Relaxed structures from a DFT study of Nb on Si's site at the Frank partial of vacancy type in Si (Fd-3m)

They can include metastable forms and reference structures, such as a clean host or a free molecule. Learned potentials proposed many of the starting structures, and made any amorphous part.

The defect in the dipole's cell (NbSi615, net moment 1 μB), relaxed in r2SCAN:
616
Lattice="21.269 -20.057 -2.2998 19.0102 20.057 1.6686 0 0 15.3992" pbc="T T T"
Si 31.865 -7.062 -0.558
Si 34.044 -6.064 -0.586
Si 34.06 -3.674 -0.61
Si 29.583 -3.188 -0.602
Si 36.288 -2.794 -0.625
Si 20.715 -16.524 -0.35
Si 22.995 -13.384 -0.364
Si 23.027 -11.032 -0.367
Si 29.716 -10.599 -0.448
Si 25.255 -10.161 -0.396
Si 25.287 -7.804 -0.395
Si 20.737 -7.296 -0.358
Si 27.476 -6.806 -0.435
Si 20.732 -4.989 -0.352
Si 27.502 -4.434 -0.417
Si 22.933 -4.212 -0.361
Si 18.598 -1.135 -0.364
Si 18.442 -17.279 -0.344
Si 20.739 -14.174 -0.345
Si 16.181 -13.325 -0.308
Si 16.197 -10.961 -0.298
Si 18.48 -10.341 -0.331
Si 18.498 -8.022 -0.338
Si 14.019 -6.879 -0.294
Si 14.037 -4.545 -0.329
Si 16.343 -4.169 -0.344
Si 22.762 -1.931 -0.288
Si 11.757 -9.71 -0.196
Si 11.73 -7.322 -0.164
Si 24.871 -1.105 -0.214
Si 7.357 -6.045 -0.083
Si 24.86 1.162 -0.118
Si 7.393 -3.629 -0.043
Si 9.663 -2.883 -0.048
Si 2.821 -0.379 0.04
Si 27.143 1.404 0.048
Si 7.315 0.442 0.129
Si 9.55 -0.346 0.241
Si 30.74 0.345 1.054
Si 32.975 -0.433 1.184
Si 30.741 -3.908 1.322
Si 32.917 -2.875 1.301
Si 13.182 -1.366 1.277
Si 39.706 -0.379 1.3
Si 37.459 0.394 1.274
Si 30.607 2.901 1.34
Si 32.879 3.649 1.341
Si 30.727 -6.333 1.371
Si 15.46 -1.138 1.434
Si 32.916 6.071 1.398
Si 26.37 -13.255 1.535
Si 26.398 -10.879 1.524
Si 28.579 -9.881 1.484
Si 28.616 -7.493 1.478
Si 24.124 -7.136 1.538
Si 26.312 -3.858 1.531
Si 15.437 1.127 1.53
Si 28.533 7.396 1.508
Si 28.511 9.771 1.53
Si 21.865 -17.286 1.572
Si 24.122 -16.487 1.566
Si 17.316 -14.126 1.608
Si 24.142 -14.124 1.558
Si 19.594 -13.423 1.585
Si 19.622 -11.084 1.588
Si 21.877 -10.315 1.562
Si 15.107 -10.097 1.635
Si 21.897 -7.982 1.563
Si 15.106 -7.751 1.624
Si 17.396 -7.243 1.59
Si 17.419 -4.945 1.581
Si 24.123 -4.808 1.555
Si 19.637 -4.227 1.576
Si 12.967 -3.653 1.594
Si 19.611 -1.921 1.569
Si 21.753 -1.149 1.633
Si 17.545 1.948 1.607
Si 26.251 6.92 1.629
Si 24.078 10.986 1.621
Si 24.094 13.347 1.626
Si 12.833 -10.648 1.708
Si 26.075 -1.568 1.716
Si 21.708 1.151 1.683
Si 17.357 4.226 1.683
Si 23.913 4.194 1.688
Si 12.776 4.419 1.74
Si 26.202 4.589 1.699
Si 19.555 5.006 1.677
Si 19.546 7.313 1.68
Si 14.993 7.804 1.715
Si 21.783 8.043 1.663
Si 15.025 10.163 1.715
Si 21.798 10.361 1.653
Si 17.252 11.041 1.687
Si 17.283 13.393 1.681
Si 19.537 14.188 1.662
Si 19.567 16.538 1.667
Si 21.839 17.294 1.66
Si 8.411 -6.985 1.828
Si 10.658 -6.366 1.786
Si 10.663 -3.947 1.835
Si 23.851 1.92 1.786
Si 12.803 6.796 1.753
Si 10.568 10.593 1.766
Si 3.978 -3.548 1.91
Si 6.248 -2.795 1.897
Si 3.997 2.803 1.941
Si 10.695 3.146 1.932
Si 6.232 3.662 1.933
Si 6.241 6.056 1.908
Si 8.42 7.055 1.877
Si 6.197 -0.384 2.027
Si 27.689 0.139 2.028
Si 3.96 0.41 1.977
Si 10.57 0.682 2.223
Si 29.726 -0.671 2.935
Si 12.609 -0.117 3.144
Si 34.085 0.401 3.135
Si 34.052 -3.656 3.232
Si 29.594 -3.142 3.231
Si 36.285 -2.79 3.224
Si 36.321 -0.395 3.187
Si 31.867 -7.062 3.293
Si 34.042 -6.052 3.259
Si 34.022 2.818 3.255
Si 36.296 3.566 3.252
Si 29.613 3.968 3.33
Si 31.864 7.018 3.342
Si 29.716 -10.598 3.402
Si 27.481 -6.793 3.415
Si 27.512 -4.415 3.43
Si 16.456 -1.901 3.38
Si 29.619 6.395 3.38
Si 18.438 -17.278 3.502
Si 20.713 -16.523 3.498
Si 20.741 -14.173 3.505
Si 22.997 -13.382 3.486
Si 16.182 -13.325 3.543
Si 23.028 -11.03 3.483
Si 18.479 -10.342 3.518
Si 25.257 -10.157 3.454
Si 18.496 -8.024 3.512
Si 25.29 -7.798 3.455
Si 20.735 -7.298 3.492
Si 20.728 -4.992 3.499
Si 14.036 -4.547 3.52
Si 16.342 -4.17 3.506
Si 22.928 -4.215 3.49
Si 18.598 -1.137 3.485
Si 18.55 1.163 3.536
Si 14.229 1.582 3.451
Si 25.168 10.126 3.54
Si 27.438 10.688 3.47
Si 16.197 -10.962 3.552
Si 14.018 -6.881 3.555
Si 22.755 -1.936 3.563
Si 24.863 -1.114 3.636
Si 20.692 1.936 3.6
Si 27.31 3.677 3.595
Si 13.976 3.866 3.64
Si 20.639 4.242 3.604
Si 16.163 4.818 3.618
Si 22.85 4.966 3.611
Si 16.16 7.144 3.633
Si 22.882 7.264 3.587
Si 25.168 7.782 3.558
Si 18.384 7.995 3.609
Si 18.403 10.327 3.607
Si 13.885 10.879 3.647
Si 20.655 11.101 3.582
Si 13.914 13.254 3.636
Si 20.683 13.44 3.583
Si 16.139 14.134 3.61
Si 22.959 14.146 3.559
Si 16.161 16.498 3.601
Si 18.417 17.301 3.594
Si 11.759 -9.715 3.652
Si 11.729 -7.326 3.684
Si 24.836 1.152 3.736
Si 11.668 7.489 3.691
Si 11.705 9.878 3.685
Si 7.355 -6.038 3.764
Si 7.392 -3.625 3.805
Si 9.664 -2.882 3.801
Si 9.55 3.893 3.85
Si 9.561 6.322 3.8
Si 2.822 -0.378 3.89
Si 0.575 0.394 3.865
Si 27.114 1.384 3.898
Si 7.369 2.877 3.861
Si 7.315 0.442 3.978
Si 9.551 -0.346 4.09
Si 30.739 0.357 4.922
Si 32.973 -0.431 5.036
Si 13.182 -1.366 5.126
Si 37.458 0.394 5.125
Si 30.725 -6.324 5.215
Si 30.738 -3.892 5.162
Si 32.917 -2.869 5.153
Si 39.706 -0.378 5.15
Si 30.618 2.9 5.216
Si 32.886 3.651 5.205
Si 28.579 -9.879 5.332
Si 28.617 -7.489 5.326
Si 15.461 -1.138 5.284
Si 32.917 6.071 5.251
Si 28.552 7.35 5.335
Si 21.867 -17.286 5.418
Si 24.124 -16.486 5.414
Si 24.142 -14.124 5.408
Si 19.595 -13.423 5.435
Si 26.371 -13.254 5.385
Si 19.623 -11.084 5.438
Si 26.398 -10.878 5.373
Si 21.877 -10.315 5.412
Si 21.897 -7.982 5.412
Si 17.396 -7.243 5.44
Si 24.124 -7.136 5.387
Si 17.418 -4.945 5.431
Si 24.123 -4.809 5.404
Si 19.636 -4.226 5.427
Si 26.313 -3.858 5.379
Si 12.968 -3.653 5.443
Si 19.609 -1.921 5.42
Si 15.437 1.127 5.381
Si 28.52 9.743 5.367
Si 17.317 -14.126 5.459
Si 15.108 -10.096 5.486
Si 15.106 -7.751 5.474
Si 21.75 -1.148 5.483
Si 21.701 1.152 5.537
Si 17.546 1.948 5.458
Si 17.355 4.225 5.535
Si 23.946 4.187 5.525
Si 26.252 4.569 5.524
Si 19.551 5.006 5.531
Si 26.263 6.904 5.472
Si 19.545 7.313 5.53
Si 21.781 8.044 5.512
Si 21.797 10.362 5.503
Si 17.252 11.041 5.536
Si 24.077 10.986 5.471
Si 24.094 13.348 5.476
Si 17.283 13.394 5.531
Si 19.537 14.188 5.512
Si 19.567 16.539 5.517
Si 21.839 17.295 5.51
Si 12.834 -10.646 5.559
Si 10.658 -6.364 5.633
Si 26.067 -1.572 5.568
Si 23.843 1.916 5.642
Si 12.776 4.417 5.589
Si 12.804 6.794 5.602
Si 14.993 7.802 5.565
Si 15.026 10.161 5.565
Si 10.569 10.592 5.617
Si 8.41 -6.981 5.667
Si 10.664 -3.946 5.683
Si 6.249 -2.796 5.748
Si 8.42 7.055 5.726
Si 3.979 -3.548 5.759
Si 3.961 0.411 5.827
Si 3.999 2.804 5.79
Si 10.694 3.145 5.781
Si 6.233 3.663 5.783
Si 6.241 6.057 5.758
Si 6.198 -0.384 5.878
Si 27.685 0.129 5.877
Si 10.569 0.681 6.073
Si 29.722 -0.682 6.787
Si 36.322 -0.396 7.038
Si 12.609 -0.118 6.994
Si 34.084 0.399 6.989
Si 31.87 -7.067 7.132
Si 34.043 -6.054 7.107
Si 34.053 -3.658 7.081
Si 29.595 -3.152 7.082
Si 36.286 -2.791 7.074
Si 34.031 2.815 7.113
Si 36.302 3.566 7.104
Si 29.716 -10.599 7.249
Si 16.457 -1.899 7.231
Si 29.623 3.968 7.199
Si 29.622 6.397 7.238
Si 31.867 7.02 7.195
Si 18.452 -17.279 7.349
Si 20.721 -16.523 7.345
Si 22.997 -13.382 7.336
Si 23.028 -11.03 7.332
Si 25.257 -10.158 7.304
Si 25.29 -7.798 7.304
Si 20.736 -7.298 7.342
Si 27.481 -6.795 7.264
Si 20.728 -4.991 7.348
Si 27.51 -4.417 7.279
Si 22.928 -4.215 7.339
Si 18.599 -1.135 7.337
Si 14.227 1.582 7.301
Si 27.438 10.693 7.298
Si 20.741 -14.173 7.356
Si 16.182 -13.325 7.394
Si 16.197 -10.961 7.403
Si 18.48 -10.342 7.368
Si 18.496 -8.023 7.362
Si 14.02 -6.877 7.404
Si 14.038 -4.544 7.37
Si 16.343 -4.168 7.356
Si 22.752 -1.935 7.413
Si 18.551 1.164 7.389
Si 20.653 4.242 7.449
Si 22.87 4.964 7.448
Si 22.885 7.263 7.431
Si 25.173 7.775 7.4
Si 25.171 10.122 7.385
Si 20.655 11.102 7.432
Si 20.683 13.44 7.432
Si 22.959 14.146 7.408
Si 16.16 16.499 7.449
Si 18.417 17.301 7.443
Si 11.759 -9.706 7.499
Si 11.73 -7.319 7.533
Si 24.859 -1.113 7.489
Si 20.693 1.937 7.455
Si 27.321 3.671 7.453
Si 13.973 3.866 7.49
Si 16.161 4.817 7.469
Si 16.16 7.143 7.482
Si 11.669 7.486 7.539
Si 18.384 7.995 7.459
Si 11.708 9.873 7.532
Si 18.403 10.327 7.457
Si 13.885 10.882 7.494
Si 13.913 13.259 7.481
Si 16.139 14.136 7.458
Si 7.357 -6.045 7.612
Si 24.841 1.153 7.588
Si 9.561 6.321 7.649
Si 7.393 -3.629 7.655
Si 9.664 -2.883 7.651
Si 2.822 -0.379 7.74
Si 0.576 0.394 7.714
Si 27.12 1.376 7.749
Si 7.368 2.877 7.711
Si 9.55 3.892 7.7
Si 7.315 0.442 7.828
Si 9.55 -0.346 7.94
Si 30.731 0.322 8.78
Si 32.974 -0.439 8.89
Si 30.747 -3.923 9
Si 32.919 -2.881 9.005
Si 13.182 -1.366 8.977
Si 39.707 -0.38 9
Si 37.461 0.393 8.974
Si 30.732 -6.344 9.056
Si 15.46 -1.138 9.135
Si 30.637 2.873 9.076
Si 32.898 3.645 9.062
Si 32.917 6.07 9.103
Si 26.37 -13.256 9.234
Si 26.398 -10.88 9.222
Si 28.579 -9.883 9.18
Si 28.617 -7.496 9.174
Si 24.124 -7.136 9.237
Si 26.311 -3.859 9.228
Si 15.435 1.127 9.232
Si 28.535 7.41 9.156
Si 28.511 9.782 9.203
Si 21.865 -17.287 9.271
Si 24.122 -16.488 9.265
Si 17.316 -14.128 9.31
Si 24.142 -14.125 9.258
Si 19.594 -13.423 9.286
Si 19.623 -11.084 9.288
Si 21.877 -10.314 9.262
Si 15.112 -10.088 9.335
Si 21.897 -7.982 9.262
Si 15.109 -7.744 9.323
Si 17.399 -7.239 9.29
Si 17.421 -4.941 9.282
Si 24.122 -4.808 9.253
Si 19.639 -4.223 9.277
Si 12.967 -3.653 9.294
Si 19.612 -1.918 9.272
Si 21.754 -1.145 9.336
Si 17.543 1.948 9.309
Si 26.261 6.91 9.321
Si 24.079 10.985 9.316
Si 24.094 13.347 9.324
Si 12.838 -10.632 9.407
Si 26.067 -1.571 9.418
Si 21.712 1.155 9.39
Si 17.359 4.226 9.382
Si 23.949 4.194 9.375
Si 12.775 4.418 9.44
Si 26.256 4.573 9.377
Si 19.557 5.006 9.375
Si 19.547 7.313 9.379
Si 14.993 7.803 9.414
Si 21.784 8.042 9.359
Si 15.026 10.161 9.412
Si 21.799 10.361 9.351
Si 17.252 11.041 9.386
Si 17.283 13.394 9.38
Si 19.537 14.188 9.361
Si 19.567 16.538 9.366
Si 21.839 17.295 9.359
Si 8.411 -6.984 9.522
Si 10.658 -6.364 9.484
Si 10.663 -3.946 9.534
Si 23.857 1.922 9.497
Si 12.803 6.795 9.453
Si 10.571 10.589 9.461
Si 3.979 -3.549 9.608
Si 6.249 -2.798 9.597
Si 3.997 2.803 9.64
Si 10.693 3.145 9.632
Si 6.232 3.662 9.632
Si 6.241 6.056 9.607
Si 8.42 7.054 9.575
Si 6.198 -0.385 9.727
Si 27.696 0.118 9.729
Si 3.961 0.41 9.677
Si 10.569 0.68 9.923
Si 29.71 -0.789 10.608
Si 12.607 -0.118 10.844
Si 34.085 0.394 10.842
Si 34.061 -3.675 10.926
Si 29.585 -3.213 10.911
Si 36.289 -2.795 10.923
Si 36.321 -0.4 10.886
Si 36.318 3.563 10.948
Si 31.866 -7.064 10.988
Si 34.044 -6.065 10.954
Si 34.055 2.813 10.962
Si 29.614 4.129 10.964
Si 31.87 7.038 11.039
Si 29.716 -10.599 11.1
Si 27.476 -6.811 11.113
Si 27.5 -4.441 11.126
Si 16.456 -1.899 11.081
Si 29.601 6.505 11.055
Si 18.444 -17.281 11.205
Si 20.715 -16.525 11.199
Si 20.74 -14.174 11.205
Si 22.996 -13.384 11.186
Si 16.18 -13.317 11.242
Si 23.026 -11.033 11.182
Si 18.483 -10.338 11.218
Si 25.255 -10.163 11.153
Si 18.499 -8.019 11.212
Si 25.286 -7.806 11.153
Si 20.739 -7.293 11.192
Si 20.734 -4.985 11.198
Si 14.037 -4.544 11.22
Si 16.343 -4.169 11.206
Si 22.935 -4.206 11.19
Si 18.598 -1.135 11.187
Si 18.55 1.164 11.238
Si 14.226 1.582 11.151
Si 25.172 7.781 11.25
Si 25.169 10.126 11.234
Si 27.439 10.69 11.157
Si 16.199 -10.953 11.252
Si 14.02 -6.878 11.255
Si 22.763 -1.924 11.266
Si 24.873 -1.097 11.342
Si 20.693 1.938 11.302
Si 27.333 3.697 11.323
Si 13.975 3.867 11.34
Si 20.65 4.244 11.297
Si 16.163 4.818 11.316
Si 22.866 4.967 11.295
Si 16.16 7.145 11.331
Si 22.885 7.265 11.282
Si 18.385 7.995 11.308
Si 18.404 10.328 11.306
Si 13.885 10.878 11.342
Si 20.656 11.101 11.281
Si 13.915 13.253 11.327
Si 20.683 13.439 11.281
Si 16.139 14.134 11.307
Si 22.96 14.145 11.257
Si 16.162 16.497 11.298
Si 18.418 17.3 11.293
Si 11.758 -9.708 11.353
Si 11.73 -7.321 11.384
Si 24.879 1.172 11.439
Si 11.668 7.489 11.389
Si 11.706 9.878 11.383
Si 7.357 -6.044 11.465
Si 7.393 -3.629 11.505
Si 9.663 -2.883 11.501
Si 9.549 3.892 11.55
Si 9.561 6.322 11.499
Si 2.822 -0.379 11.59
Si 0.575 0.393 11.565
Si 27.176 1.392 11.6
Si 7.367 2.877 11.561
Si 7.314 0.441 11.678
Si 9.55 -0.346 11.79
Si 30.724 0.169 12.575
Si 32.993 -0.493 12.735
Si 13.181 -1.366 12.827
Si 39.706 -0.381 12.85
Si 37.459 0.391 12.824
Si 30.725 -6.332 12.916
Si 30.737 -3.907 12.865
Si 32.936 -2.912 12.854
Nb 30.489 2.794 12.903
Si 32.896 3.663 12.885
Si 28.579 -9.883 13.032
Si 28.616 -7.496 13.027
Si 15.459 -1.138 12.984
Si 32.909 6.09 12.951
Si 28.539 7.391 13.041
Si 21.865 -17.287 13.122
Si 24.122 -16.488 13.116
Si 24.142 -14.125 13.108
Si 19.592 -13.424 13.134
Si 26.37 -13.256 13.085
Si 19.622 -11.084 13.138
Si 26.397 -10.88 13.073
Si 21.877 -10.314 13.112
Si 21.899 -7.981 13.112
Si 17.398 -7.24 13.14
Si 24.126 -7.134 13.087
Si 17.421 -4.942 13.131
Si 24.128 -4.805 13.104
Si 19.639 -4.224 13.127
Si 26.319 -3.854 13.079
Si 12.967 -3.653 13.144
Si 19.612 -1.918 13.12
Si 15.435 1.127 13.081
Si 28.513 9.77 13.067
Si 17.313 -14.128 13.157
Si 15.109 -10.09 13.186
Si 15.108 -7.746 13.174
Si 21.754 -1.145 13.185
Si 21.714 1.156 13.233
Si 17.543 1.949 13.158
Si 17.358 4.227 13.232
Si 23.939 4.197 13.223
Si 26.239 4.587 13.233
Si 19.556 5.007 13.224
Si 26.256 6.921 13.173
Si 19.546 7.313 13.229
Si 21.783 8.043 13.21
Si 21.799 10.361 13.201
Si 17.252 11.041 13.235
Si 24.079 10.986 13.168
Si 24.094 13.347 13.174
Si 17.283 13.393 13.23
Si 19.537 14.187 13.211
Si 19.567 16.537 13.216
Si 21.84 17.294 13.209
Si 12.835 -10.639 13.259
Si 10.658 -6.365 13.335
Si 26.083 -1.561 13.267
Si 23.859 1.925 13.337
Si 12.775 4.419 13.289
Si 12.803 6.796 13.302
Si 14.993 7.804 13.264
Si 15.025 10.163 13.263
Si 10.568 10.591 13.315
Si 8.411 -6.985 13.374
Si 10.663 -3.947 13.384
Si 6.249 -2.798 13.448
Si 8.42 7.055 13.425
Si 3.979 -3.549 13.459
Si 3.96 0.409 13.527
Si 3.997 2.803 13.491
Si 10.694 3.146 13.481
Si 6.232 3.662 13.483
Si 6.241 6.056 13.457
Si 6.198 -0.385 13.577
Si 27.724 0.133 13.588
Si 10.569 0.681 13.772
Si 29.733 -0.75 14.492
Si 36.319 -0.399 14.737
Si 12.608 -0.118 14.694
Si 34.082 0.393 14.678
Si 34.03 2.815 14.798
Si 36.303 3.562 14.805
Si 16.456 -1.9 14.93
Si 29.537 4.094 14.939
Si 31.861 7.03 14.897
Si 14.226 1.583 15.001
Si 29.598 6.473 14.966
Si 27.439 10.688 15.014
Si 18.553 1.164 15.085
Si 20.696 1.938 15.149
Si 20.647 4.244 15.147
Si 22.861 4.968 15.148
Si 22.882 7.266 15.133
Si 25.168 7.784 15.104
Si 25.168 10.127 15.087
Si 20.656 11.101 15.132
Si 20.683 13.439 15.132
Si 22.959 14.145 15.108
Si 16.161 16.497 15.149
Si 18.418 17.299 15.143
Si 27.268 3.716 15.191
Si 13.975 3.867 15.189
Si 16.163 4.818 15.167
Si 16.16 7.145 15.182
Si 11.668 7.49 15.24
Si 18.385 7.995 15.158
Si 11.705 9.878 15.234
Si 18.403 10.328 15.156
Si 13.885 10.88 15.194
Si 13.913 13.256 15.182
Si 16.139 14.133 15.158
Si 9.561 6.323 15.349
Si 0.574 0.393 15.414
Si 7.368 2.878 15.411
Si 9.55 3.893 15.399
